Relaxed surfaces of La3Ir3O11 (Pn-3)

Miller indices refer to the conventional cell with roughly a = 9.5 Å. A slab's termination, or an adsorbate's site, needn't be the most stable one. Unless it was free, the lattice is the bulk crystal's, which may come from another functional.

A (110) slab (24 Ir, 24 La and 88 O atoms), relaxed in RPBE with the first 74 atoms held:
136
Lattice="9.6548 0 0 0 13.654 0 0 0 29.3154" pbc="T T F"
Ir 7.241 5.754 10.897
Ir 2.414 12.581 10.897
O 8.257 0 11.261
O 1.398 6.827 11.261
La 5.942 0 11.662
La 3.713 6.827 11.662
O 5.657 4.844 11.829
O 8.826 4.822 11.808
O 0.829 11.649 11.808
O 3.998 11.671 11.829
O 0.406 2.304 12.107
O 4.421 2.282 12.128
O 5.233 9.109 12.128
O 9.249 9.131 12.107
Ir 2.414 2.341 12.165
Ir 7.241 9.168 12.165
O 7.241 2.494 12.318
O 2.414 4.333 12.318
O 2.414 9.321 12.318
O 7.241 11.16 12.318
O 2.429 0.299 12.365
O 7.226 7.126 12.365
La 0 0 13.238
Ir 5.724 3.414 13.238
Ir 8.758 3.414 13.238
La 0 6.827 13.238
Ir 0.897 10.241 13.238
Ir 3.931 10.241 13.238
O 2.429 6.528 14.111
O 7.226 13.355 14.111
O 2.414 2.494 14.158
O 7.241 4.333 14.158
O 7.241 9.321 14.158
O 2.414 11.16 14.158
Ir 2.414 4.486 14.311
O 4.421 4.545 14.348
Ir 7.241 11.313 14.311
O 5.233 11.372 14.348
O 0.406 4.523 14.369
O 9.249 11.35 14.369
O 5.657 1.983 14.647
O 3.998 8.81 14.647
O 8.826 2.005 14.668
O 0.829 8.832 14.668
La 3.713 0 14.814
La 5.942 6.827 14.814
O 1.398 0 15.215
O 8.257 6.827 15.215
Ir 7.241 1.073 15.579
Ir 2.414 7.9 15.579
O 2.399 4.287 16.352
O 7.256 11.114 16.352
O 5.94 0 16.652
O 8.542 0 16.652
O 3.429 1.436 16.652
La 1.114 1.838 16.652
La 4.827 3.414 16.652
La 8.541 4.989 16.652
O 6.225 5.391 16.652
O 1.113 6.827 16.652
O 3.714 6.827 16.652
O 6.225 8.263 16.652
La 8.541 8.665 16.652
La 4.827 10.241 16.652
La 1.114 11.816 16.652
O 3.429 12.218 16.652
O 7.256 2.54 16.951
O 2.399 9.367 16.951
Ir 2.414 5.754 17.724
Ir 7.241 12.581 17.724
O 1.398 0 18.088
O 8.257 6.827 18.088
La 3.713 0 18.489
La 5.942 6.827 18.489
La 5.756 0.288 8.123
La 3.9 7.116 8.123
O 8.018 0.303 8.221
O 3.886 2.244 8.229
O 1.637 7.131 8.222
O 5.769 9.071 8.229
O 1.056 2.923 8.991
O 8.599 9.75 8.991
Ir 2.412 1.583 9.308
Ir 7.243 8.41 9.308
O 7.286 4.22 9.551
La 0.981 5.353 9.576
O 3.454 5.438 9.605
O 2.369 11.047 9.551
La 8.674 12.18 9.577
O 6.202 12.264 9.605
O 3.651 0.067 9.793
O 6.004 6.894 9.793
O 1.139 0.175 9.941
O 6.185 1.513 9.882
O 8.516 7.002 9.941
O 3.47 8.34 9.882
La 8.543 2.091 9.992
La 4.963 3.539 9.951
La 1.112 8.918 9.992
La 4.692 10.366 9.951
O 0.84 4.842 18.627
O 3.983 4.871 18.595
O 5.672 11.698 18.595
O 8.815 11.669 18.627
O 9.243 2.378 18.823
O 0.412 9.205 18.823
O 5.195 2.281 18.996
Ir 7.226 2.257 18.976
O 7.112 4.236 19.049
Ir 2.429 9.084 18.976
O 4.46 9.108 18.996
O 2.543 11.063 19.049
O 2.389 2.561 19.147
O 7.266 9.388 19.147
O 7.338 0.286 19.151
O 2.317 7.113 19.151
Ir 3.925 3.515 20.035
Ir 5.73 10.342 20.035
La 0.124 0.015 20.102
Ir 0.853 3.401 20.108
La 9.531 6.842 20.102
Ir 8.802 10.228 20.108
O 7.217 6.402 20.738
O 2.438 13.229 20.738
O 7.354 2.511 20.914
O 2.367 4.292 20.934
O 2.301 9.338 20.914
O 7.288 11.119 20.934
Ir 7.147 4.482 20.969
O 9.164 4.577 21.029
Ir 2.508 11.309 20.969
O 0.491 11.404 21.029
O 5.274 4.326 21.171
O 4.381 11.154 21.171
O 0.646 2.024 21.304
O 9.009 8.851 21.304

A (110) slab (24 Ir, 24 La and 88 O atoms), relaxed in RPBE with the first 98 atoms held:
136
Lattice="9.6548 0 0 0 13.654 0 0 0 29.3154" pbc="T T F"
La 5.756 0.288 6.873
La 3.9 7.116 6.873
O 8.018 0.303 6.971
O 3.886 2.244 6.979
O 1.637 7.131 6.972
O 5.769 9.071 6.979
O 1.056 2.923 7.741
O 8.599 9.75 7.741
Ir 2.412 1.583 8.058
Ir 7.243 8.41 8.058
O 7.286 4.22 8.301
La 0.981 5.353 8.326
O 2.369 11.047 8.301
La 8.674 12.18 8.327
O 3.454 5.438 8.355
O 6.202 12.264 8.355
O 3.651 0.067 8.543
O 6.004 6.894 8.543
O 6.185 1.513 8.632
O 3.47 8.34 8.632
O 1.139 0.175 8.691
La 8.543 2.091 8.742
La 4.963 3.539 8.701
O 8.516 7.002 8.691
La 1.112 8.918 8.742
La 4.692 10.366 8.701
Ir 7.241 5.754 9.647
Ir 2.414 12.581 9.647
O 8.257 0 10.011
O 1.398 6.827 10.011
La 5.942 0 10.412
La 3.713 6.827 10.412
O 5.657 4.844 10.579
O 8.826 4.822 10.558
O 0.829 11.649 10.558
O 3.998 11.671 10.579
O 0.406 2.304 10.857
Ir 2.414 2.341 10.915
O 4.421 2.282 10.878
O 5.233 9.109 10.878
O 9.249 9.131 10.857
Ir 7.241 9.168 10.915
O 2.429 0.299 11.115
O 7.241 2.494 11.068
O 2.414 4.333 11.068
O 7.226 7.126 11.115
O 2.414 9.321 11.068
O 7.241 11.16 11.068
La 0 0 11.988
Ir 5.724 3.414 11.988
Ir 8.758 3.414 11.988
La 0 6.827 11.988
Ir 0.897 10.241 11.988
Ir 3.931 10.241 11.988
O 2.414 2.494 12.908
O 7.241 4.333 12.908
O 2.429 6.528 12.861
O 7.241 9.321 12.908
O 2.414 11.16 12.908
O 7.226 13.355 12.861
O 0.406 4.523 13.119
Ir 2.414 4.486 13.061
O 4.421 4.545 13.098
Ir 7.241 11.313 13.061
O 5.233 11.372 13.098
O 9.249 11.35 13.119
O 5.657 1.983 13.397
O 8.826 2.005 13.418
O 0.829 8.832 13.418
O 3.998 8.81 13.397
La 3.713 0 13.564
La 5.942 6.827 13.564
O 1.398 0 13.965
O 8.257 6.827 13.965
Ir 7.241 1.073 14.329
Ir 2.414 7.9 14.329
O 2.399 4.287 15.102
O 7.256 11.114 15.102
O 5.94 0 15.402
O 8.542 0 15.402
O 3.429 1.436 15.402
La 1.114 1.838 15.402
La 4.827 3.414 15.402
La 8.541 4.989 15.402
O 6.225 5.391 15.402
O 1.113 6.827 15.402
O 3.714 6.827 15.402
O 6.225 8.263 15.402
La 8.541 8.665 15.402
La 4.827 10.241 15.402
La 1.114 11.816 15.402
O 3.429 12.218 15.402
O 7.256 2.54 15.701
O 2.399 9.367 15.701
Ir 2.414 5.754 16.474
Ir 7.241 12.581 16.474
O 1.398 0 16.838
O 8.257 6.827 16.838
La 3.743 0.03 17.327
La 5.912 6.857 17.327
O 0.843 4.841 17.38
O 3.983 4.876 17.354
O 5.672 11.703 17.354
O 8.812 11.668 17.38
O 9.24 2.382 17.579
O 0.415 9.209 17.579
Ir 7.225 2.26 17.728
Ir 2.43 9.087 17.728
O 5.189 2.276 17.758
O 7.105 4.235 17.804
O 4.466 9.103 17.758
O 2.55 11.062 17.804
O 7.336 0.288 17.902
O 2.39 2.554 17.914
O 2.319 7.115 17.902
O 7.265 9.381 17.914
La 0.129 0.016 18.84
Ir 3.916 3.522 18.796
La 9.526 6.843 18.84
Ir 5.739 10.349 18.796
Ir 0.847 3.404 18.866
Ir 8.808 10.231 18.866
O 7.198 6.413 19.481
O 2.457 13.24 19.481
O 7.345 2.513 19.669
O 2.358 4.302 19.691
Ir 7.142 4.482 19.722
O 2.31 9.34 19.669
O 7.297 11.129 19.691
Ir 2.513 11.309 19.722
O 9.155 4.584 19.781
O 0.5 11.411 19.78
O 5.268 4.341 19.925
O 4.387 11.168 19.925
O 0.636 2.027 20.061
O 9.019 8.854 20.061

A (110) slab (24 Ir, 24 La and 88 O atoms), relaxed in RPBE with the first 108 atoms held:
136
Lattice="9.6548 0 0 0 13.654 0 0 0 29.3154" pbc="T T F"
O 0.646 2.024 6.761
O 9.009 8.851 6.761
O 5.274 4.326 6.894
O 4.381 11.154 6.894
O 9.164 4.577 7.036
O 0.491 11.404 7.036
O 2.367 4.292 7.131
Ir 7.147 4.482 7.096
O 7.288 11.119 7.131
Ir 2.508 11.309 7.096
O 7.354 2.511 7.151
O 2.301 9.338 7.151
O 7.217 6.402 7.327
O 2.438 13.229 7.327
La 0.124 0.015 7.963
Ir 0.853 3.401 7.958
Ir 3.925 3.515 8.03
La 9.531 6.842 7.963
Ir 8.802 10.228 7.957
Ir 5.73 10.342 8.03
O 7.338 0.286 8.914
O 2.389 2.561 8.918
O 2.317 7.113 8.914
O 7.266 9.388 8.918
O 7.112 4.236 9.017
O 2.543 11.063 9.017
O 5.195 2.281 9.07
Ir 7.226 2.257 9.089
Ir 2.429 9.084 9.089
O 4.46 9.108 9.07
O 9.243 2.378 9.242
O 0.412 9.205 9.242
O 0.84 4.842 9.438
O 8.815 11.669 9.438
O 3.983 4.871 9.47
O 5.672 11.698 9.47
La 3.713 0 9.576
La 5.942 6.827 9.576
O 1.398 0 9.977
O 8.257 6.827 9.977
Ir 2.414 5.754 10.341
Ir 7.241 12.581 10.341
O 7.256 2.54 11.115
O 2.399 9.367 11.115
O 5.94 0 11.414
O 8.542 0 11.414
O 3.429 1.436 11.414
La 1.114 1.838 11.414
La 4.827 3.414 11.414
La 8.541 4.989 11.414
O 6.225 5.391 11.414
O 1.113 6.827 11.414
O 3.714 6.827 11.414
O 6.225 8.263 11.414
La 8.541 8.665 11.414
La 4.827 10.241 11.414
La 1.114 11.816 11.414
O 3.429 12.218 11.414
O 2.399 4.287 11.713
O 7.256 11.114 11.713
Ir 7.241 1.073 12.487
Ir 2.414 7.9 12.487
O 1.398 0 12.85
O 8.257 6.827 12.85
La 3.713 0 13.252
La 5.942 6.827 13.252
O 5.657 1.983 13.418
O 8.826 2.005 13.397
O 0.829 8.832 13.397
O 3.998 8.81 13.418
O 0.406 4.523 13.696
O 4.421 4.545 13.718
O 5.233 11.372 13.718
O 9.249 11.35 13.696
Ir 2.414 4.486 13.755
Ir 7.241 11.313 13.755
O 2.414 2.494 13.908
O 7.241 4.333 13.908
O 7.241 9.321 13.908
O 2.414 11.16 13.908
O 2.429 6.528 13.954
O 7.226 13.355 13.954
La 0 0 14.827
Ir 5.724 3.414 14.827
Ir 8.758 3.414 14.827
La 0 6.827 14.827
Ir 0.897 10.241 14.827
Ir 3.931 10.241 14.827
O 2.429 0.299 15.701
O 7.241 2.494 15.747
O 2.414 4.333 15.747
O 7.226 7.126 15.701
O 2.414 9.321 15.747
O 7.241 11.16 15.747
Ir 2.414 2.341 15.9
O 4.421 2.282 15.937
O 5.233 9.109 15.937
Ir 7.241 9.168 15.9
O 0.406 2.304 15.958
O 9.249 9.131 15.958
O 5.657 4.844 16.236
O 3.998 11.671 16.236
O 8.826 4.822 16.258
O 0.829 11.649 16.258
La 5.942 0 16.403
La 3.713 6.827 16.403
O 8.257 0 16.804
O 1.398 6.827 16.804
Ir 7.271 5.741 17.179
Ir 2.384 12.568 17.179
O 1.118 0.175 18.133
La 8.546 2.083 18.078
La 4.97 3.54 18.112
O 8.537 7.002 18.133
La 1.108 8.91 18.079
La 4.685 10.367 18.112
O 6.18 1.509 18.183
O 3.475 8.336 18.183
O 3.63 0.048 18.288
O 6.025 6.875 18.288
O 7.306 4.207 18.521
La 0.99 5.35 18.494
O 3.459 5.435 18.46
O 2.349 11.034 18.521
La 8.665 12.177 18.493
O 6.196 12.262 18.46
Ir 2.407 1.574 18.761
Ir 7.248 8.401 18.761
O 1.057 2.921 19.078
O 8.598 9.748 19.078
O 8.009 0.298 19.849
O 3.885 2.242 19.829
O 1.646 7.125 19.849
O 5.77 9.069 19.829
La 5.746 0.286 19.942
La 3.909 7.114 19.942

A (110) slab with N added as an adsorbate (24 Ir, 24 La, 1 N and 88 O atoms), relaxed in RPBE with the first 98 atoms held:
137
Lattice="9.6548 0 0 0 13.654 0 0 0 29.3154" pbc="T T F"
La 5.756 0.288 6.873
La 3.9 7.116 6.873
O 8.018 0.303 6.971
O 3.886 2.244 6.979
O 1.637 7.131 6.972
O 5.769 9.071 6.979
O 1.056 2.923 7.741
O 8.599 9.75 7.741
Ir 2.412 1.583 8.058
Ir 7.243 8.41 8.058
O 7.286 4.22 8.301
La 0.981 5.353 8.326
O 2.369 11.047 8.301
La 8.674 12.18 8.327
O 3.454 5.438 8.355
O 6.202 12.264 8.355
O 3.651 0.067 8.543
O 6.004 6.894 8.543
O 6.185 1.513 8.632
O 3.47 8.34 8.632
O 1.139 0.175 8.691
La 8.543 2.091 8.742
La 4.963 3.539 8.701
O 8.516 7.002 8.691
La 1.112 8.918 8.742
La 4.692 10.366 8.701
Ir 7.241 5.754 9.647
Ir 2.414 12.581 9.647
O 8.257 0 10.011
O 1.398 6.827 10.011
La 5.942 0 10.412
La 3.713 6.827 10.412
O 5.657 4.844 10.579
O 8.826 4.822 10.558
O 0.829 11.649 10.558
O 3.998 11.671 10.579
O 0.406 2.304 10.857
Ir 2.414 2.341 10.915
O 4.421 2.282 10.878
O 5.233 9.109 10.878
O 9.249 9.131 10.857
Ir 7.241 9.168 10.915
O 2.429 0.299 11.115
O 7.241 2.494 11.068
O 2.414 4.333 11.068
O 7.226 7.126 11.115
O 2.414 9.321 11.068
O 7.241 11.16 11.068
La 0 0 11.988
Ir 5.724 3.414 11.988
Ir 8.758 3.414 11.988
La 0 6.827 11.988
Ir 0.897 10.241 11.988
Ir 3.931 10.241 11.988
O 2.414 2.494 12.908
O 7.241 4.333 12.908
O 2.429 6.528 12.861
O 7.241 9.321 12.908
O 2.414 11.16 12.908
O 7.226 13.355 12.861
O 0.406 4.523 13.119
Ir 2.414 4.486 13.061
O 4.421 4.545 13.098
Ir 7.241 11.313 13.061
O 5.233 11.372 13.098
O 9.249 11.35 13.119
O 5.657 1.983 13.397
O 8.826 2.005 13.418
O 0.829 8.832 13.418
O 3.998 8.81 13.397
La 3.713 0 13.564
La 5.942 6.827 13.564
O 1.398 0 13.965
O 8.257 6.827 13.965
Ir 7.241 1.073 14.329
Ir 2.414 7.9 14.329
O 2.399 4.287 15.102
O 7.256 11.114 15.102
O 5.94 0 15.402
O 8.542 0 15.402
O 3.429 1.436 15.402
La 1.114 1.838 15.402
La 4.827 3.414 15.402
La 8.541 4.989 15.402
O 6.225 5.391 15.402
O 1.113 6.827 15.402
O 3.714 6.827 15.402
O 6.225 8.263 15.402
La 8.541 8.665 15.402
La 4.827 10.241 15.402
La 1.114 11.816 15.402
O 3.429 12.218 15.402
O 7.256 2.54 15.701
O 2.399 9.367 15.701
Ir 2.414 5.754 16.474
Ir 7.241 12.581 16.474
O 1.398 0 16.838
O 8.257 6.827 16.838
La 3.745 0.026 17.326
O 3.979 4.85 17.314
La 5.941 6.779 17.343
O 0.854 4.815 17.364
O 5.675 11.703 17.353
O 8.809 11.669 17.38
O 9.287 2.353 17.576
O 0.414 9.217 17.575
O 5.243 2.293 17.746
Ir 7.264 2.327 17.728
Ir 2.434 9.087 17.729
O 4.462 9.098 17.766
O 2.554 11.065 17.802
O 7.344 0.312 17.857
O 7.188 4.266 17.853
O 2.324 7.112 17.903
O 7.261 9.376 17.915
O 2.481 2.539 17.962
La 0.115 0.02 18.834
Ir 0.911 3.398 18.847
Ir 3.991 3.552 18.78
La 9.544 6.843 18.829
Ir 5.73 10.344 18.792
Ir 8.801 10.228 18.865
O 7.198 6.307 19.514
O 2.443 13.241 19.481
O 7.349 2.457 19.633
O 2.395 4.337 19.645
O 2.293 9.342 19.667
O 7.291 11.128 19.685
Ir 2.503 11.312 19.72
O 9.256 4.639 19.761
O 0.493 11.408 19.777
O 5.228 4.384 19.94
O 4.377 11.163 19.92
Ir 7.263 4.447 20.041
O 0.65 2.051 20.062
O 9 8.848 20.055
N 7.286 4.239 21.701

A (110) slab with N added as an adsorbate (24 Ir, 24 La, 1 N and 88 O atoms, net moment 0.4 μB), relaxed in RPBE with the first 98 atoms held:
137
Lattice="9.6548 0 0 0 13.654 0 0 0 29.3154" pbc="T T F"
La 5.756 0.288 6.873
La 3.9 7.116 6.873
O 8.018 0.303 6.971
O 3.886 2.244 6.979
O 1.637 7.131 6.972
O 5.769 9.071 6.979
O 1.056 2.923 7.741
O 8.599 9.75 7.741
Ir 2.412 1.583 8.058
Ir 7.243 8.41 8.058
O 7.286 4.22 8.301
La 0.981 5.353 8.326
O 2.369 11.047 8.301
La 8.674 12.18 8.327
O 3.454 5.438 8.355
O 6.202 12.264 8.355
O 3.651 0.067 8.543
O 6.004 6.894 8.543
O 6.185 1.513 8.632
O 3.47 8.34 8.632
O 1.139 0.175 8.691
La 8.543 2.091 8.742
La 4.963 3.539 8.701
O 8.516 7.002 8.691
La 1.112 8.918 8.742
La 4.692 10.366 8.701
Ir 7.241 5.754 9.647
Ir 2.414 12.581 9.647
O 8.257 0 10.011
O 1.398 6.827 10.011
La 5.942 0 10.412
La 3.713 6.827 10.412
O 5.657 4.844 10.579
O 8.826 4.822 10.558
O 0.829 11.649 10.558
O 3.998 11.671 10.579
O 0.406 2.304 10.857
Ir 2.414 2.341 10.915
O 4.421 2.282 10.878
O 5.233 9.109 10.878
O 9.249 9.131 10.857
Ir 7.241 9.168 10.915
O 2.429 0.299 11.115
O 7.241 2.494 11.068
O 2.414 4.333 11.068
O 7.226 7.126 11.115
O 2.414 9.321 11.068
O 7.241 11.16 11.068
La 0 0 11.988
Ir 5.724 3.414 11.988
Ir 8.758 3.414 11.988
La 0 6.827 11.988
Ir 0.897 10.241 11.988
Ir 3.931 10.241 11.988
O 2.414 2.494 12.908
O 7.241 4.333 12.908
O 2.429 6.528 12.861
O 7.241 9.321 12.908
O 2.414 11.16 12.908
O 7.226 13.355 12.861
O 0.406 4.523 13.119
Ir 2.414 4.486 13.061
O 4.421 4.545 13.098
Ir 7.241 11.313 13.061
O 5.233 11.372 13.098
O 9.249 11.35 13.119
O 5.657 1.983 13.397
O 8.826 2.005 13.418
O 0.829 8.832 13.418
O 3.998 8.81 13.397
La 3.713 0 13.564
La 5.942 6.827 13.564
O 1.398 0 13.965
O 8.257 6.827 13.965
Ir 7.241 1.073 14.329
Ir 2.414 7.9 14.329
O 2.399 4.287 15.102
O 7.256 11.114 15.102
O 5.94 0 15.402
O 8.542 0 15.402
O 3.429 1.436 15.402
La 1.114 1.838 15.402
La 4.827 3.414 15.402
La 8.541 4.989 15.402
O 6.225 5.391 15.402
O 1.113 6.827 15.402
O 3.714 6.827 15.402
O 6.225 8.263 15.402
La 8.541 8.665 15.402
La 4.827 10.241 15.402
La 1.114 11.816 15.402
O 3.429 12.218 15.402
O 7.256 2.54 15.701
O 2.399 9.367 15.701
Ir 2.414 5.754 16.474
Ir 7.241 12.581 16.474
O 1.398 0 16.838
O 8.257 6.827 16.838
La 3.743 0.047 17.332
La 5.924 6.866 17.343
O 5.644 11.727 17.336
O 0.824 4.853 17.39
O 3.992 4.885 17.351
O 8.783 11.586 17.435
O 9.259 2.379 17.606
Ir 7.239 2.276 17.734
O 0.396 9.126 17.65
Ir 2.441 9.095 17.745
O 5.207 2.297 17.765
O 7.137 4.258 17.805
O 4.448 9.117 17.775
O 2.507 11.061 17.799
O 7.35 0.297 17.903
O 2.408 2.564 17.928
O 2.352 7.112 17.912
O 7.247 9.334 17.938
La 9.595 6.743 18.717
Ir 3.934 3.546 18.799
Ir 5.734 10.402 18.765
La 0.136 0.054 18.863
Ir 0.869 3.394 18.9
Ir 8.789 10.239 18.901
O 7.305 6.466 19.499
O 2.484 13.283 19.46
O 7.347 2.538 19.677
O 2.37 4.336 19.692
Ir 7.171 4.512 19.722
O 2.239 9.374 19.697
O 7.204 11.209 19.741
Ir 2.516 11.35 19.712
O 9.181 4.59 19.808
O 0.504 11.522 19.793
O 5.292 4.411 19.909
O 4.377 11.22 19.895
O 0.665 2.039 20.113
N 8.904 9.275 20.406
O 8.899 9.031 21.551

A (110) slab with O added as an adsorbate (24 Ir, 24 La and 89 O atoms, net moment 0.2 μB), relaxed in RPBE with the first 98 atoms held:
137
Lattice="9.6548 0 0 0 13.654 0 0 0 29.3154" pbc="T T F"
La 5.756 0.288 6.873
La 3.9 7.116 6.873
O 8.018 0.303 6.971
O 3.886 2.244 6.979
O 1.637 7.131 6.972
O 5.769 9.071 6.979
O 1.056 2.923 7.741
O 8.599 9.75 7.741
Ir 2.412 1.583 8.058
Ir 7.243 8.41 8.058
O 7.286 4.22 8.301
La 0.981 5.353 8.326
O 2.369 11.047 8.301
La 8.674 12.18 8.327
O 3.454 5.438 8.355
O 6.202 12.264 8.355
O 3.651 0.067 8.543
O 6.004 6.894 8.543
O 6.185 1.513 8.632
O 3.47 8.34 8.632
O 1.139 0.175 8.691
La 8.543 2.091 8.742
La 4.963 3.539 8.701
O 8.516 7.002 8.691
La 1.112 8.918 8.742
La 4.692 10.366 8.701
Ir 7.241 5.754 9.647
Ir 2.414 12.581 9.647
O 8.257 0 10.011
O 1.398 6.827 10.011
La 5.942 0 10.412
La 3.713 6.827 10.412
O 5.657 4.844 10.579
O 8.826 4.822 10.558
O 0.829 11.649 10.558
O 3.998 11.671 10.579
O 0.406 2.304 10.857
Ir 2.414 2.341 10.915
O 4.421 2.282 10.878
O 5.233 9.109 10.878
O 9.249 9.131 10.857
Ir 7.241 9.168 10.915
O 2.429 0.299 11.115
O 7.241 2.494 11.068
O 2.414 4.333 11.068
O 7.226 7.126 11.115
O 2.414 9.321 11.068
O 7.241 11.16 11.068
La 0 0 11.988
Ir 5.724 3.414 11.988
Ir 8.758 3.414 11.988
La 0 6.827 11.988
Ir 0.897 10.241 11.988
Ir 3.931 10.241 11.988
O 2.414 2.494 12.908
O 7.241 4.333 12.908
O 2.429 6.528 12.861
O 7.241 9.321 12.908
O 2.414 11.16 12.908
O 7.226 13.355 12.861
O 0.406 4.523 13.119
Ir 2.414 4.486 13.061
O 4.421 4.545 13.098
Ir 7.241 11.313 13.061
O 5.233 11.372 13.098
O 9.249 11.35 13.119
O 5.657 1.983 13.397
O 8.826 2.005 13.418
O 0.829 8.832 13.418
O 3.998 8.81 13.397
La 3.713 0 13.564
La 5.942 6.827 13.564
O 1.398 0 13.965
O 8.257 6.827 13.965
Ir 7.241 1.073 14.329
Ir 2.414 7.9 14.329
O 2.399 4.287 15.102
O 7.256 11.114 15.102
O 5.94 0 15.402
O 8.542 0 15.402
O 3.429 1.436 15.402
La 1.114 1.838 15.402
La 4.827 3.414 15.402
La 8.541 4.989 15.402
O 6.225 5.391 15.402
O 1.113 6.827 15.402
O 3.714 6.827 15.402
O 6.225 8.263 15.402
La 8.541 8.665 15.402
La 4.827 10.241 15.402
La 1.114 11.816 15.402
O 3.429 12.218 15.402
O 7.256 2.54 15.701
O 2.399 9.367 15.701
Ir 2.414 5.754 16.474
Ir 7.241 12.581 16.474
O 1.398 0 16.838
O 8.257 6.827 16.838
La 3.746 0.021 17.327
O 3.977 4.87 17.326
La 5.915 6.812 17.315
O 0.852 4.822 17.364
O 5.673 11.703 17.353
O 8.809 11.671 17.384
O 9.276 2.359 17.593
O 0.417 9.211 17.572
Ir 7.249 2.314 17.724
Ir 2.438 9.091 17.728
O 5.218 2.293 17.76
O 4.466 9.097 17.76
O 2.555 11.068 17.803
O 7.335 0.305 17.87
O 7.181 4.256 17.881
O 2.33 7.114 17.909
O 7.258 9.376 17.908
O 2.46 2.546 17.961
La 0.12 0.013 18.837
Ir 3.968 3.545 18.787
La 9.594 6.863 18.807
Ir 5.733 10.346 18.793
Ir 0.887 3.402 18.856
Ir 8.801 10.224 18.862
O 7.209 6.297 19.511
O 2.441 13.241 19.479
O 7.315 2.496 19.615
O 2.382 4.345 19.654
O 9.215 4.625 19.749
O 2.299 9.336 19.666
O 7.292 11.121 19.691
Ir 2.505 11.309 19.721
O 5.276 4.445 19.84
O 0.494 11.399 19.779
O 4.379 11.161 19.922
Ir 7.236 4.469 19.99
O 8.992 8.827 20.041
O 0.646 2.048 20.071
O 7.294 4.189 21.705

A (110) slab with CO added as an adsorbate (1 C, 24 Ir, 24 La and 89 O atoms, net moment 0.8 μB), relaxed in RPBE with the first 98 atoms held:
138
Lattice="9.6548 0 0 0 13.654 0 0 0 29.3154" pbc="T T F"
La 5.756 0.288 6.873
La 3.9 7.116 6.873
O 8.018 0.303 6.971
O 3.886 2.244 6.979
O 1.637 7.131 6.972
O 5.769 9.071 6.979
O 1.056 2.923 7.741
O 8.599 9.75 7.741
Ir 2.412 1.583 8.058
Ir 7.243 8.41 8.058
O 7.286 4.22 8.301
La 0.981 5.353 8.326
O 2.369 11.047 8.301
La 8.674 12.18 8.327
O 3.454 5.438 8.355
O 6.202 12.264 8.355
O 3.651 0.067 8.543
O 6.004 6.894 8.543
O 6.185 1.513 8.632
O 3.47 8.34 8.632
O 1.139 0.175 8.691
La 8.543 2.091 8.742
La 4.963 3.539 8.701
O 8.516 7.002 8.691
La 1.112 8.918 8.742
La 4.692 10.366 8.701
Ir 7.241 5.754 9.647
Ir 2.414 12.581 9.647
O 8.257 0 10.011
O 1.398 6.827 10.011
La 5.942 0 10.412
La 3.713 6.827 10.412
O 5.657 4.844 10.579
O 8.826 4.822 10.558
O 0.829 11.649 10.558
O 3.998 11.671 10.579
O 0.406 2.304 10.857
Ir 2.414 2.341 10.915
O 4.421 2.282 10.878
O 5.233 9.109 10.878
O 9.249 9.131 10.857
Ir 7.241 9.168 10.915
O 2.429 0.299 11.115
O 7.241 2.494 11.068
O 2.414 4.333 11.068
O 7.226 7.126 11.115
O 2.414 9.321 11.068
O 7.241 11.16 11.068
La 0 0 11.988
Ir 5.724 3.414 11.988
Ir 8.758 3.414 11.988
La 0 6.827 11.988
Ir 0.897 10.241 11.988
Ir 3.931 10.241 11.988
O 2.414 2.494 12.908
O 7.241 4.333 12.908
O 2.429 6.528 12.861
O 7.241 9.321 12.908
O 2.414 11.16 12.908
O 7.226 13.355 12.861
O 0.406 4.523 13.119
Ir 2.414 4.486 13.061
O 4.421 4.545 13.098
Ir 7.241 11.313 13.061
O 5.233 11.372 13.098
O 9.249 11.35 13.119
O 5.657 1.983 13.397
O 8.826 2.005 13.418
O 0.829 8.832 13.418
O 3.998 8.81 13.397
La 3.713 0 13.564
La 5.942 6.827 13.564
O 1.398 0 13.965
O 8.257 6.827 13.965
Ir 7.241 1.073 14.329
Ir 2.414 7.9 14.329
O 2.399 4.287 15.102
O 7.256 11.114 15.102
O 5.94 0 15.402
O 8.542 0 15.402
O 3.429 1.436 15.402
La 1.114 1.838 15.402
La 4.827 3.414 15.402
La 8.541 4.989 15.402
O 6.225 5.391 15.402
O 1.113 6.827 15.402
O 3.714 6.827 15.402
O 6.225 8.263 15.402
La 8.541 8.665 15.402
La 4.827 10.241 15.402
La 1.114 11.816 15.402
O 3.429 12.218 15.402
O 7.256 2.54 15.701
O 2.399 9.367 15.701
Ir 2.414 5.754 16.474
Ir 7.241 12.581 16.474
O 1.398 0 16.838
O 8.257 6.827 16.838
La 3.743 0.03 17.323
O 3.979 4.853 17.322
La 5.939 6.794 17.346
O 0.85 4.82 17.361
O 5.675 11.7 17.354
O 8.811 11.665 17.377
O 9.262 2.377 17.568
O 0.414 9.211 17.577
O 5.218 2.281 17.737
Ir 7.247 2.295 17.735
Ir 2.427 9.08 17.731
O 7.126 4.273 17.822
O 4.463 9.101 17.765
O 2.549 11.056 17.805
O 7.337 0.308 17.867
O 2.437 2.521 17.938
O 2.321 7.109 17.901
O 7.27 9.382 17.915
La 0.126 0.012 18.843
Ir 0.87 3.392 18.838
Ir 3.954 3.519 18.771
Ir 5.735 10.342 18.793
La 9.485 6.813 18.854
Ir 8.808 10.226 18.867
O 7.207 6.379 19.477
O 2.458 13.233 19.483
O 7.361 2.451 19.67
O 2.377 4.288 19.653
O 2.306 9.339 19.67
O 7.298 11.132 19.679
Ir 2.513 11.305 19.723
O 9.235 4.581 19.774
O 0.498 11.409 19.779
Ir 7.176 4.421 19.871
O 4.387 11.163 19.929
O 0.638 2.022 20.045
O 5.218 4.284 19.955
O 9.022 8.86 20.065
C 7.259 4.512 21.744
O 7.322 4.572 22.896
